Relaxed structures from a DFT study of the C49 ZrSi2(001) / 2.4 O atoms per nm² / C49 ZrSi2(001) junction

They can include metastable forms and reference structures, such as a clean host or a free molecule. Learned potentials proposed many of the starting structures, and made any amorphous part.

The stack (O2Si84Zr42), relaxed in r2SCAN under constraints:
128
Lattice="9.2654 0 0 2.6603 8.8753 0 0 0 38" pbc="T T F"
Si 5.342 1.677 6.5
Zr 2.526 1.88 6.5
Si 8.811 1.96 6.5
Si 3.141 4.636 6.5
Zr 9.59 4.838 6.5
Si 6.609 4.919 6.5
Si 10.204 7.594 6.5
Zr 7.388 7.797 6.5
Si 4.408 7.877 6.5
Zr 0 0 8.333
Si 6.449 0.202 8.333
Si 10.044 2.878 8.333
Zr 7.064 2.958 8.333
Si 4.247 3.161 8.333
Si 7.842 5.836 8.333
Zr 4.862 5.917 8.333
Si 2.045 6.119 8.333
Si 5.64 8.795 8.333
Si 5.342 1.677 10.166
Zr 2.526 1.88 10.166
Si 8.811 1.96 10.166
Si 3.141 4.636 10.166
Zr 9.59 4.838 10.166
Si 6.609 4.919 10.166
Si 10.204 7.594 10.166
Zr 7.388 7.797 10.166
Si 4.408 7.877 10.166
Zr 0.003 0.009 12.02
Si 6.445 0.204 11.993
Si 10.031 2.877 12.005
Zr 7.067 2.965 12.023
Si 4.244 3.158 11.991
Si 7.835 5.827 12.008
Zr 4.869 5.916 12.017
Si 2.039 6.115 11.998
Si 5.638 8.789 12.001
Si 5.338 1.677 13.842
Zr 2.513 1.876 13.843
Si 8.795 1.962 13.84
Si 3.131 4.635 13.83
Si 10.19 7.602 13.828
Zr 7.378 7.786 13.836
Si 4.399 7.853 13.823
Zr 9.574 4.836 13.87
Si 6.616 4.915 13.861
Si 5.621 8.74 15.649
Si 6.426 0.209 15.682
Si 9.996 2.864 15.686
Zr 7.055 2.964 15.715
Si 4.254 3.168 15.662
Zr 4.856 5.92 15.687
Si 7.817 5.852 15.71
Si 2.03 6.128 15.681
Zr 2.653 8.854 15.663
Zr 2.508 1.81 17.333
Si 3.111 4.693 17.446
Si 8.785 1.822 17.481
Zr 9.555 4.9 17.535
Si 10.171 7.599 17.527
Si 4.371 7.844 17.519
Zr 7.343 7.837 17.542
Si 5.33 1.709 17.57
Si 6.605 4.943 17.584
Si 6.411 0.205 19.417
Si 0.938 2.387 19.414
O 2.646 2.688 19.413
Zr 7.115 2.934 19.415
Si 4.29 3.293 19.429
O 9.368 3.788 19.418
Zr 4.816 5.911 19.414
Si 7.757 5.978 19.415
Si 2.025 6.156 19.416
Si 5.516 8.723 19.415
Zr 11.878 8.822 19.418
Si 6.605 4.942 21.248
Si 5.332 1.709 21.272
Zr 9.558 4.906 21.296
Si 10.171 7.6 21.315
Si 4.37 7.84 21.313
Zr 7.346 7.84 21.286
Si 8.784 1.82 21.352
Si 3.113 4.688 21.395
Zr 2.513 1.812 21.495
Si 9.991 2.862 23.144
Zr 7.06 2.969 23.121
Si 7.813 5.849 23.121
Zr 4.862 5.922 23.149
Si 6.428 0.21 23.15
Si 4.256 3.169 23.175
Si 2.032 6.13 23.153
Si 5.615 8.735 23.179
Zr 2.658 8.857 23.171
Si 5.339 1.68 25
Zr 2.511 1.875 24.978
Si 8.795 1.962 25.004
Si 3.13 4.638 25.012
Zr 9.571 4.834 24.955
Si 6.618 4.915 24.984
Si 10.19 7.603 25.014
Zr 7.375 7.784 24.986
Si 4.397 7.851 25.016
Si 6.441 0.198 26.834
Si 10.036 2.874 26.834
Zr 7.055 2.954 26.834
Si 4.239 3.157 26.834
Si 7.834 5.832 26.834
Zr 4.854 5.913 26.834
Si 2.037 6.115 26.834
Si 5.632 8.79 26.834
Zr 11.917 8.871 26.834
Si 5.334 1.673 28.667
Zr 2.518 1.876 28.667
Si 8.803 1.956 28.667
Si 3.132 4.632 28.667
Zr 9.581 4.834 28.667
Si 6.601 4.915 28.667
Si 10.196 7.59 28.667
Zr 7.38 7.793 28.667
Si 4.4 7.873 28.667
Si 6.441 0.198 30.5
Si 10.036 2.874 30.5
Zr 7.055 2.954 30.5
Si 4.239 3.157 30.5
Si 7.834 5.832 30.5
Zr 4.854 5.913 30.5
Si 2.037 6.115 30.5
Si 5.632 8.79 30.5
Zr 11.917 8.871 30.5

The stack (O2Si84Zr42), relaxed in r2SCAN under constraints:
128
Lattice="9.2654 0 0 2.6603 8.8753 0 0 0 38" pbc="T T F"
Si 5.342 1.677 6.5
Zr 2.526 1.88 6.5
Si 8.811 1.96 6.5
Si 3.141 4.636 6.5
Zr 9.59 4.838 6.5
Si 6.609 4.919 6.5
Si 10.204 7.594 6.5
Zr 7.388 7.797 6.5
Si 4.408 7.877 6.5
Zr 0 0 8.333
Si 6.449 0.202 8.333
Si 10.044 2.878 8.333
Zr 7.064 2.958 8.333
Si 4.247 3.161 8.333
Si 7.842 5.836 8.333
Zr 4.862 5.917 8.333
Si 2.045 6.119 8.333
Si 5.64 8.795 8.333
Si 5.342 1.677 10.166
Zr 2.526 1.88 10.166
Si 8.811 1.96 10.166
Si 3.141 4.636 10.166
Zr 9.59 4.838 10.166
Si 6.609 4.919 10.166
Si 10.204 7.594 10.166
Zr 7.388 7.797 10.166
Si 4.408 7.877 10.166
Zr 0.009 0.005 12.028
Si 6.45 0.199 11.989
Si 10.037 2.872 12
Zr 7.069 2.964 12.036
Si 4.244 3.163 11.989
Si 7.835 5.833 12.001
Zr 4.869 5.925 12.028
Si 2.046 6.12 11.983
Si 5.629 8.787 12.005
Si 5.334 1.671 13.805
Zr 2.512 1.885 13.826
Si 3.122 4.668 13.82
Zr 9.589 4.838 13.835
Si 10.23 7.567 13.821
Zr 7.387 7.783 13.826
Si 8.818 1.965 13.864
Si 6.616 4.924 13.864
Si 4.41 7.879 13.868
Si 6.496 0.095 15.608
Si 4.157 3.237 15.608
Zr 0.005 0.007 15.724
Si 10.064 2.915 15.674
Zr 7.111 2.995 15.685
Si 7.883 5.847 15.674
Zr 4.87 5.92 15.724
Si 2.051 6.124 15.705
Si 5.627 8.785 15.711
Si 5.085 1.485 16.916
Zr 2.44 2.005 17.563
Si 8.934 2.011 17.555
O 6.232 2.34 17.643
Si 3.17 4.659 17.571
Zr 9.604 4.849 17.562
Si 6.694 5.022 17.554
Si 10.237 7.615 17.572
Zr 7.485 7.679 17.565
Si 4.465 7.919 17.592
O 4.265 0.875 18.238
Zr 0.041 0.013 19.428
Zr 4.886 5.95 19.428
Si 2.06 6.129 19.432
Si 5.732 8.86 19.399
Si 10.042 2.914 19.451
Zr 7.102 2.985 19.452
Si 7.877 5.821 19.451
Si 6.58 0.074 19.574
Si 4.162 3.322 19.575
Si 5.349 1.681 21.201
Zr 2.518 1.891 21.279
Si 8.812 1.958 21.274
Si 3.15 4.672 21.302
Si 6.609 4.918 21.275
Zr 9.61 4.852 21.287
Si 10.244 7.59 21.3
Zr 7.399 7.782 21.279
Si 4.419 7.883 21.257
Zr 0.023 0.009 23.123
Si 6.46 0.208 23.118
Si 10.041 2.878 23.11
Zr 7.074 2.964 23.098
Si 4.257 3.17 23.117
Si 7.844 5.832 23.11
Zr 4.879 5.934 23.123
Si 5.631 8.786 23.098
Si 2.057 6.127 23.152
Zr 2.525 1.879 24.932
Zr 9.589 4.836 24.937
Zr 7.389 7.793 24.932
Si 5.35 1.681 24.96
Si 8.821 1.968 24.956
Si 3.155 4.638 24.962
Si 6.623 4.922 24.956
Si 10.212 7.606 24.961
Si 4.419 7.883 24.96
Zr 0.006 0.002 26.792
Si 6.455 0.205 26.792
Si 10.05 2.88 26.792
Zr 7.07 2.961 26.792
Si 4.253 3.163 26.792
Si 7.848 5.839 26.792
Zr 4.868 5.919 26.792
Si 2.052 6.122 26.792
Si 5.647 8.797 26.792
Si 5.349 1.68 28.625
Zr 2.532 1.882 28.625
Si 8.817 1.963 28.625
Si 3.147 4.638 28.625
Zr 9.596 4.841 28.625
Si 6.616 4.921 28.625
Si 10.211 7.597 28.625
Zr 7.394 7.799 28.625
Si 4.414 7.88 28.625
Zr 0.006 0.002 30.458
Si 6.455 0.205 30.458
Si 10.05 2.88 30.458
Zr 7.07 2.961 30.458
Si 4.253 3.163 30.458
Si 7.848 5.839 30.458
Zr 4.868 5.919 30.458
Si 2.052 6.122 30.458
Si 5.647 8.797 30.458

The stack (O2Si84Zr42), relaxed in r2SCAN under constraints:
128
Lattice="9.2654 0 0 2.6603 8.8753 0 0 0 38" pbc="T T F"
Si 5.342 1.677 6.5
Zr 2.526 1.88 6.5
Si 8.811 1.96 6.5
Si 3.141 4.636 6.5
Zr 9.59 4.838 6.5
Si 6.609 4.919 6.5
Si 10.204 7.594 6.5
Zr 7.388 7.797 6.5
Si 4.408 7.877 6.5
Zr 0 0 8.333
Si 6.449 0.202 8.333
Si 10.044 2.878 8.333
Zr 7.064 2.958 8.333
Si 4.247 3.161 8.333
Si 7.842 5.836 8.333
Zr 4.862 5.917 8.333
Si 2.045 6.119 8.333
Si 5.64 8.795 8.333
Si 5.342 1.677 10.166
Zr 2.526 1.88 10.166
Si 8.811 1.96 10.166
Si 3.141 4.636 10.166
Zr 9.59 4.838 10.166
Si 6.609 4.919 10.166
Si 10.204 7.594 10.166
Zr 7.388 7.797 10.166
Si 4.408 7.877 10.166
Zr 0.01 0.007 12.019
Si 6.449 0.195 11.986
Si 10.048 2.881 12.003
Zr 7.065 2.959 12.023
Si 4.243 3.163 11.977
Si 7.838 5.834 12.006
Zr 4.864 5.923 12.017
Si 2.041 6.122 11.993
Si 5.628 8.782 12.008
Zr 2.52 1.871 13.842
Si 8.829 1.975 13.847
Si 3.165 4.61 13.844
Si 6.587 4.913 13.831
Zr 7.381 7.781 13.85
Si 5.351 1.669 13.879
Zr 9.594 4.849 13.871
Si 10.196 7.598 13.854
Si 4.407 7.872 13.863
Si 6.431 0.22 15.576
Zr 7.115 2.994 15.618
Si 4.218 3.171 15.625
Si 2.122 6.082 15.646
Zr 9.263 0.018 15.692
Si 10.101 2.893 15.693
Si 7.798 5.801 15.657
Zr 4.872 5.902 15.714
Si 5.616 8.796 15.706
O 6.426 2.436 17.542
Zr 2.566 1.883 17.577
Si 8.981 1.999 17.578
Si 3.204 4.619 17.576
Zr 9.655 4.797 17.58
Si 6.677 5.032 17.575
O 9.191 6.918 17.598
Si 10.711 7.499 17.578
Zr 7.302 7.819 17.566
Si 4.396 7.891 17.577
Si 5.17 1.455 17.821
Zr 4.875 5.893 19.439
Si 5.614 8.781 19.443
Zr 9.264 0.01 19.468
Si 10.101 2.882 19.458
Zr 7.103 2.974 19.518
Si 4.227 3.153 19.522
Si 7.796 5.796 19.491
Si 2.129 6.067 19.501
Si 6.445 0.227 19.619
Si 5.35 1.657 21.336
Zr 2.528 1.865 21.311
Si 8.826 1.965 21.306
Si 3.159 4.609 21.33
Zr 9.595 4.837 21.281
Si 6.586 4.897 21.319
Si 10.211 7.566 21.326
Zr 7.386 7.771 21.307
Si 4.402 7.855 21.295
Si 10.05 2.865 23.142
Si 7.833 5.816 23.139
Zr 4.862 5.904 23.147
Si 5.624 8.765 23.14
Zr 2.665 8.865 23.144
Si 6.448 0.183 23.168
Zr 7.064 2.943 23.153
Si 4.245 3.147 23.177
Si 2.045 6.106 23.157
Si 5.337 1.653 25.006
Zr 2.512 1.852 24.969
Si 8.816 1.945 24.987
Si 3.137 4.615 25
Zr 9.578 4.813 24.963
Si 6.609 4.902 24.989
Si 10.199 7.578 25
Zr 7.374 7.767 24.97
Si 4.404 7.86 24.989
Si 6.44 0.179 26.827
Zr 7.055 2.935 26.827
Si 10.035 2.854 26.827
Si 4.239 3.137 26.827
Si 7.834 5.813 26.827
Zr 4.853 5.893 26.827
Si 2.037 6.096 26.827
Si 5.632 8.771 26.827
Zr 11.917 8.852 26.827
Si 5.334 1.654 28.66
Zr 2.518 1.856 28.66
Si 8.803 1.937 28.66
Si 3.132 4.612 28.66
Zr 9.581 4.815 28.66
Si 6.601 4.895 28.66
Si 10.196 7.571 28.66
Zr 7.38 7.773 28.66
Si 4.399 7.854 28.66
Si 6.44 0.179 30.494
Zr 7.055 2.935 30.494
Si 10.035 2.854 30.494
Si 4.239 3.137 30.494
Si 7.834 5.813 30.494
Zr 4.853 5.893 30.494
Si 2.037 6.096 30.494
Si 5.632 8.771 30.494
Zr 11.917 8.852 30.494

The stack (O2Si84Zr42), relaxed in r2SCAN under constraints:
128
Lattice="9.2654 0 0 2.6603 8.8753 0 0 0 38" pbc="T T F"
Si 5.342 1.677 6.5
Zr 2.526 1.88 6.5
Si 8.811 1.96 6.5
Si 3.141 4.636 6.5
Zr 9.59 4.838 6.5
Si 6.609 4.919 6.5
Si 10.204 7.594 6.5
Zr 7.388 7.797 6.5
Si 4.408 7.877 6.5
Zr 0 0 8.333
Si 6.449 0.202 8.333
Si 10.044 2.878 8.333
Zr 7.064 2.958 8.333
Si 4.247 3.161 8.333
Si 7.842 5.836 8.333
Zr 4.862 5.917 8.333
Si 2.045 6.119 8.333
Si 5.64 8.795 8.333
Si 5.342 1.677 10.166
Zr 2.526 1.88 10.166
Si 8.811 1.96 10.166
Si 3.141 4.636 10.166
Zr 9.59 4.838 10.166
Si 6.609 4.919 10.166
Si 10.204 7.594 10.166
Zr 7.388 7.797 10.166
Si 4.408 7.877 10.166
Zr 9.263 0.005 12.02
Si 6.439 0.195 11.998
Si 10.039 2.879 12.006
Zr 7.07 2.956 12.022
Si 4.248 3.163 11.988
Si 7.834 5.828 12.009
Zr 4.863 5.922 12.021
Si 2.034 6.116 12.004
Si 5.635 8.793 12.005
Zr 2.519 1.882 13.832
Si 8.814 1.95 13.849
Si 3.145 4.622 13.843
Si 6.589 4.899 13.831
Si 10.189 7.577 13.845
Si 4.384 7.88 13.838
Si 5.351 1.669 13.854
Zr 9.573 4.824 13.869
Zr 7.368 7.787 13.868
Si 6.444 0.248 15.661
Si 10.059 2.822 15.695
Zr 7.106 2.937 15.687
Si 4.264 3.166 15.682
Si 7.743 5.752 15.675
Zr 4.833 5.917 15.677
Si 2.055 6.083 15.691
Si 5.556 8.827 15.658
Zr 11.892 8.851 15.702
Zr 7.269 7.979 17.428
Si 6.45 4.761 17.516
Si 5.419 1.695 17.586
Zr 2.58 1.883 17.568
Si 8.856 1.944 17.573
Si 3.209 4.611 17.564
Zr 9.729 4.7 17.56
Si 10.542 7.515 17.64
Si 4.419 7.894 17.566
O 9.034 6.775 17.954
O 6.878 6.122 18.507
Si 10.079 2.831 19.435
Zr 7.114 2.955 19.445
Si 4.291 3.169 19.439
Si 5.643 8.807 19.436
Si 6.466 0.335 19.524
Zr 4.88 5.924 19.503
Si 2.178 6.06 19.483
Si 8.277 6.159 19.493
Zr 2.679 8.87 19.462
Si 5.391 1.732 21.304
Zr 2.561 1.887 21.292
Si 8.845 1.967 21.3
Si 3.207 4.627 21.325
Zr 9.648 4.834 21.262
Si 6.717 4.985 21.265
Si 10.26 7.612 21.327
Si 4.45 7.895 21.304
Zr 7.45 7.87 21.342
Zr 0.057 0.025 23.146
Si 10.08 2.88 23.132
Zr 7.117 2.999 23.135
Si 7.88 5.845 23.131
Zr 4.923 5.935 23.136
Si 2.092 6.134 23.142
Si 5.659 8.814 23.146
Si 6.5 0.237 23.16
Si 4.293 3.184 23.159
Si 5.39 1.698 24.992
Zr 2.56 1.894 24.968
Si 8.854 1.982 24.984
Si 3.188 4.656 24.995
Si 6.661 4.943 24.988
Zr 9.627 4.852 24.956
Si 10.25 7.613 24.998
Zr 7.425 7.809 24.964
Si 4.449 7.892 24.989
Zr 0.041 0.016 26.823
Si 6.49 0.218 26.823
Si 10.085 2.894 26.823
Zr 7.104 2.974 26.823
Si 4.288 3.177 26.823
Zr 4.903 5.933 26.823
Si 7.883 5.852 26.823
Si 2.086 6.135 26.823
Si 5.681 8.811 26.823
Si 5.383 1.693 28.656
Zr 2.567 1.896 28.656
Si 8.852 1.976 28.656
Si 3.181 4.652 28.656
Si 6.65 4.935 28.656
Zr 9.63 4.854 28.656
Si 10.245 7.61 28.656
Zr 7.429 7.813 28.656
Si 4.448 7.893 28.656
Zr 0.041 0.016 30.49
Si 6.49 0.218 30.49
Si 10.085 2.894 30.49
Zr 7.104 2.974 30.49
Si 4.288 3.177 30.49
Zr 4.903 5.933 30.49
Si 7.883 5.852 30.49
Si 2.086 6.135 30.49
Si 5.681 8.811 30.49

The stack (O2Si84Zr42), relaxed in r2SCAN under constraints:
128
Lattice="9.2654 0 0 2.6603 8.8753 0 0 0 38" pbc="T T F"
Si 5.342 1.677 6.5
Zr 2.526 1.88 6.5
Si 8.811 1.96 6.5
Si 3.141 4.636 6.5
Zr 9.59 4.838 6.5
Si 6.609 4.919 6.5
Si 10.204 7.594 6.5
Zr 7.388 7.797 6.5
Si 4.408 7.877 6.5
Zr 0 0 8.333
Si 6.449 0.202 8.333
Si 10.044 2.878 8.333
Zr 7.064 2.958 8.333
Si 4.247 3.161 8.333
Si 7.842 5.836 8.333
Zr 4.862 5.917 8.333
Si 2.045 6.119 8.333
Si 5.64 8.795 8.333
Si 5.342 1.677 10.166
Zr 2.526 1.88 10.166
Si 8.811 1.96 10.166
Si 3.141 4.636 10.166
Zr 9.59 4.838 10.166
Si 6.609 4.919 10.166
Si 10.204 7.594 10.166
Zr 7.388 7.797 10.166
Si 4.408 7.877 10.166
Zr 9.268 0.012 12.022
Si 6.446 0.209 11.994
Si 10.032 2.877 11.999
Zr 7.075 2.968 12.04
Si 4.245 3.165 11.973
Si 7.827 5.834 12.013
Zr 4.86 5.928 12.012
Si 2.03 6.124 12.002
Si 5.646 8.78 11.993
Si 5.352 1.682 13.848
Zr 2.539 1.86 13.806
Si 3.124 4.64 13.82
Si 10.194 7.603 13.831
Si 4.416 7.888 13.835
Si 8.839 1.988 13.878
Zr 9.56 4.837 13.862
Si 6.578 4.939 13.859
Zr 7.384 7.795 13.862
Si 0.953 2.9 15.636
Si 4.271 3.169 15.571
Si 1.975 6.152 15.649
Si 6.455 0.232 15.72
Zr 7.031 3.018 15.687
Si 7.779 5.836 15.74
Zr 4.806 5.958 15.687
Si 5.642 8.787 15.683
Zr 2.667 8.867 15.663
Si 5.386 1.613 17.492
Zr 2.59 1.86 17.491
Si 3.074 4.938 17.518
Si 9.111 1.761 17.559
O 8.141 3.101 17.568
Zr 9.578 4.832 17.559
Si 6.438 5.078 17.6
Si 10.205 7.597 17.569
Zr 7.384 7.819 17.569
Si 4.433 7.97 17.587
O 3.567 3.56 18.379
Si 6.464 0.238 19.415
Si 7.816 5.859 19.418
Si 2.037 6.155 19.415
Zr 0.013 0.017 19.482
Si 3.009 0.016 19.453
Si 0.934 2.855 19.503
Zr 7.03 3.02 19.453
Zr 4.875 6.099 19.515
Si 4.377 3.308 19.831
Si 5.391 1.64 21.323
Si 8.841 2.016 21.28
Si 3.14 4.726 21.342
Zr 9.599 4.875 21.268
Si 6.601 4.974 21.295
Si 10.21 7.641 21.301
Zr 7.399 7.834 21.285
Si 4.444 7.971 21.318
Zr 2.562 1.906 21.383
Zr 9.276 0.058 23.147
Si 10.033 2.925 23.145
Zr 7.08 3.008 23.12
Si 7.855 5.877 23.123
Si 6.467 0.237 23.154
Si 4.257 3.228 23.186
Zr 4.876 5.988 23.154
Si 2.039 6.186 23.154
Si 5.658 8.828 23.166
Si 5.355 1.73 24.993
Zr 2.521 1.928 24.976
Si 8.819 2.015 24.985
Si 3.148 4.69 24.997
Zr 9.587 4.886 24.963
Si 6.629 4.973 24.979
Si 10.216 7.645 24.997
Zr 7.396 7.838 24.967
Si 4.414 7.929 24.992
Zr 9.27 0.052 26.823
Si 6.454 0.254 26.823
Si 10.049 2.93 26.823
Zr 7.069 3.01 26.823
Si 4.252 3.213 26.823
Si 7.847 5.888 26.823
Zr 4.867 5.969 26.823
Si 2.05 6.171 26.823
Si 5.645 8.847 26.823
Si 5.347 1.729 28.656
Zr 2.531 1.932 28.656
Si 8.816 2.012 28.656
Si 3.146 4.688 28.656
Zr 9.595 4.89 28.656
Si 6.614 4.971 28.656
Si 10.209 7.646 28.656
Zr 7.393 7.849 28.656
Si 4.413 7.929 28.656
Zr 9.27 0.052 30.489
Si 6.454 0.254 30.489
Si 10.049 2.93 30.489
Zr 7.069 3.01 30.489
Si 4.252 3.213 30.489
Si 7.847 5.888 30.489
Zr 4.867 5.969 30.489
Si 2.05 6.171 30.489
Si 5.645 8.847 30.489

The stack (O2Si82Zr41), relaxed in r2SCAN under constraints:
125
Lattice="9.2654 0 0 2.6603 8.8753 0 0 0 38" pbc="T T F"
Si 5.342 1.677 6.5
Zr 2.526 1.88 6.5
Si 8.811 1.96 6.5
Si 3.141 4.636 6.5
Zr 9.59 4.838 6.5
Si 6.609 4.919 6.5
Si 10.204 7.594 6.5
Zr 7.388 7.797 6.5
Si 4.408 7.877 6.5
Zr 0 0 8.333
Si 6.449 0.202 8.333
Si 10.044 2.878 8.333
Zr 7.064 2.958 8.333
Si 4.247 3.161 8.333
Si 7.842 5.836 8.333
Zr 4.862 5.917 8.333
Si 2.045 6.119 8.333
Si 5.64 8.795 8.333
Si 5.342 1.677 10.166
Zr 2.526 1.88 10.166
Si 8.811 1.96 10.166
Si 3.141 4.636 10.166
Zr 9.59 4.838 10.166
Si 6.609 4.919 10.166
Si 10.204 7.594 10.166
Zr 7.388 7.797 10.166
Si 4.408 7.877 10.166
Zr 0.007 0.005 12.019
Si 6.44 0.195 12.012
Si 10.023 2.88 12.005
Zr 7.07 2.963 12.017
Si 4.25 3.164 12.001
Si 7.84 5.835 12.005
Zr 4.869 5.921 12.017
Si 2.035 6.113 12.012
Si 5.636 8.775 12.006
Si 5.343 1.67 13.84
Zr 2.512 1.868 13.802
Si 3.136 4.636 13.84
Si 8.826 1.984 13.854
Zr 9.552 4.825 13.879
Si 6.622 4.928 13.856
Si 10.193 7.584 13.856
Zr 7.365 7.764 13.879
Si 4.435 7.884 13.854
Si 2.927 0.042 15.7
Si 6.437 0.185 15.666
Si 0.88 2.791 15.7
Zr 7.048 2.941 15.651
Si 4.227 3.146 15.667
Zr 4.84 5.907 15.652
Si 2.025 6.115 15.666
Zr 11.917 8.869 15.651
Si 7.652 5.695 15.832
Si 5.295 1.728 17.521
Si 8.893 1.992 17.513
Si 3.178 4.573 17.522
Zr 9.587 4.776 17.54
Si 10.158 7.559 17.488
Zr 7.329 7.813 17.54
Si 4.461 7.947 17.512
Si 3.102 0.857 18.66
Si 1.717 2.724 18.655
O 8.436 4.592 19.226
O 6.824 6.759 19.226
Si 6.477 0.221 19.282
Si 2.071 6.14 19.283
Zr 11.901 8.856 19.314
Zr 7.083 2.983 19.355
Si 4.291 3.193 19.358
Zr 4.892 5.928 19.355
Zr 9.557 4.74 20.965
Zr 7.285 7.792 20.964
Si 8.868 1.945 21.091
Si 10.15 7.552 21.102
Si 4.412 7.936 21.09
Si 5.341 1.641 21.173
Zr 2.53 1.883 21.172
Si 3.107 4.643 21.173
Si 6.391 4.755 21.243
Si 6.416 0.158 22.947
Si 9.989 2.842 22.945
Si 7.792 5.799 22.859
Si 1.993 6.101 22.947
Si 5.591 8.754 22.946
Zr 7.067 2.913 22.994
Si 4.229 3.149 22.986
Zr 4.821 5.933 22.993
Zr 11.9 8.856 22.951
Si 5.311 1.647 24.813
Zr 2.482 1.846 24.779
Si 8.797 1.934 24.815
Si 3.104 4.613 24.812
Zr 9.535 4.809 24.754
Si 6.599 4.91 24.802
Si 10.17 7.567 24.805
Zr 7.344 7.752 24.754
Si 4.38 7.87 24.815
Si 6.413 0.175 26.641
Zr 7.028 2.931 26.641
Si 10.008 2.851 26.641
Si 4.211 3.134 26.641
Si 7.806 5.809 26.641
Zr 4.826 5.89 26.641
Si 2.01 6.092 26.641
Si 5.605 8.768 26.641
Zr 11.89 8.848 26.641
Si 5.307 1.65 28.474
Zr 2.49 1.853 28.474
Si 8.775 1.933 28.474
Si 3.105 4.609 28.474
Zr 9.554 4.811 28.474
Si 6.574 4.892 28.474
Si 10.169 7.567 28.474
Zr 7.352 7.77 28.474
Si 4.372 7.85 28.474
Si 6.413 0.175 30.307
Zr 7.028 2.931 30.307
Si 10.008 2.851 30.307
Si 4.211 3.134 30.307
Si 7.806 5.809 30.307
Zr 4.826 5.89 30.307
Si 2.01 6.092 30.307
Si 5.605 8.768 30.307
Zr 11.89 8.848 30.307

One of the parted halves (O2Si42Zr21), relaxed in r2SCAN with the first 27 atoms held:
65
Lattice="9.2654 0 0 2.6603 8.8753 0 0 0 38" pbc="T T F"
Si 5.342 1.677 6.5
Zr 2.526 1.88 6.5
Si 8.811 1.96 6.5
Si 3.141 4.636 6.5
Zr 9.59 4.838 6.5
Si 6.609 4.919 6.5
Si 10.204 7.594 6.5
Zr 7.388 7.797 6.5
Si 4.408 7.877 6.5
Zr 0 0 8.333
Si 6.449 0.202 8.333
Si 10.044 2.878 8.333
Zr 7.064 2.958 8.333
Si 4.247 3.161 8.333
Si 7.842 5.836 8.333
Zr 4.862 5.917 8.333
Si 2.045 6.119 8.333
Si 5.64 8.795 8.333
Si 5.342 1.677 10.166
Zr 2.526 1.88 10.166
Si 8.811 1.96 10.166
Si 3.141 4.636 10.166
Zr 9.59 4.838 10.166
Si 6.609 4.919 10.166
Si 10.204 7.594 10.166
Zr 7.388 7.797 10.166
Si 4.408 7.877 10.166
Zr 0.001 0.001 12.008
Si 6.448 0.199 11.981
Si 10.026 2.864 12.009
Zr 7.07 2.973 12.027
Si 4.248 3.162 12.008
Si 7.827 5.826 12.012
Zr 4.878 5.919 12.029
Si 2.042 6.122 11.982
Si 5.621 8.783 12.009
Zr 2.513 1.871 13.845
Si 8.788 1.945 13.844
Zr 9.592 4.822 13.844
Zr 7.374 7.803 13.843
Si 4.386 7.858 13.843
Si 5.355 1.674 13.851
Si 3.143 4.647 13.852
Si 6.621 4.926 13.889
Si 10.2 7.59 13.878
Si 4.251 3.165 15.568
Zr 0.025 0.018 15.702
Si 6.475 0.178 15.669
Si 9.968 2.815 15.671
Si 7.889 5.87 15.701
Si 2.03 6.153 15.671
Si 5.56 8.741 15.67
Zr 7.09 2.98 15.77
Zr 4.891 5.936 15.77
Si 10.173 7.569 17.376
Zr 2.455 1.826 17.491
Zr 9.689 4.762 17.464
Zr 7.343 7.915 17.464
Si 8.961 2.03 17.636
Si 4.52 8.001 17.634
Si 6.875 5.115 17.668
Si 5.285 2.449 17.753
Si 3.864 4.358 17.753
O 4.518 1.077 18.32
O 2.329 4.015 18.318

One of the parted halves (O2Si42Zr21), relaxed in r2SCAN with the first 27 atoms held:
65
Lattice="9.2654 0 0 2.6603 8.8753 0 0 0 38" pbc="T T F"
Zr 0.065 0.015 26.813
Si 6.514 0.218 26.813
Si 10.109 2.893 26.813
Zr 7.129 2.973 26.813
Si 4.313 3.176 26.813
Zr 4.927 5.932 26.813
Si 7.908 5.851 26.813
Si 2.111 6.134 26.813
Si 5.706 8.81 26.813
Si 5.408 1.692 28.647
Zr 2.591 1.895 28.647
Si 8.877 1.976 28.647
Si 3.206 4.651 28.647
Si 6.675 4.934 28.647
Zr 9.655 4.853 28.647
Si 10.27 7.609 28.647
Zr 7.453 7.812 28.647
Si 4.473 7.892 28.647
Zr 0.065 0.015 30.48
Si 6.514 0.218 30.48
Si 10.109 2.893 30.48
Zr 7.129 2.973 30.48
Si 4.313 3.176 30.48
Zr 4.927 5.932 30.48
Si 7.908 5.851 30.48
Si 2.111 6.134 30.48
Si 5.706 8.81 30.48
O 7.287 0.865 18.461
O 5.155 3.73 18.462
Si 9.93 2.819 19.339
Si 7.788 5.699 19.339
Si 5.435 8.605 19.275
Zr 7.111 2.957 19.444
Zr 9.254 0.108 19.468
Zr 4.996 5.828 19.468
Si 2.155 6.167 19.564
Si 6.411 0.126 19.651
Si 4.197 3.1 19.652
Zr 2.521 1.831 21.215
Si 3.22 4.685 21.242
Si 10.309 7.61 21.242
Si 4.417 7.85 21.237
Zr 7.374 7.761 21.215
Si 5.436 1.711 21.262
Si 8.88 2.012 21.283
Zr 9.635 4.836 21.268
Si 6.711 4.927 21.284
Zr 0.073 0.019 23.142
Si 6.509 0.205 23.128
Si 10.116 2.889 23.113
Si 4.299 3.176 23.127
Zr 4.935 5.937 23.142
Si 7.907 5.858 23.114
Si 5.669 8.782 23.09
Zr 7.14 2.98 23.159
Si 2.105 6.131 23.164
Zr 2.584 1.882 24.948
Zr 7.439 7.809 24.948
Si 5.407 1.691 24.962
Si 8.888 1.979 24.969
Si 3.205 4.652 24.969
Zr 9.645 4.846 24.964
Si 6.684 4.941 24.969
Si 10.271 7.607 24.968
Si 4.476 7.892 24.97
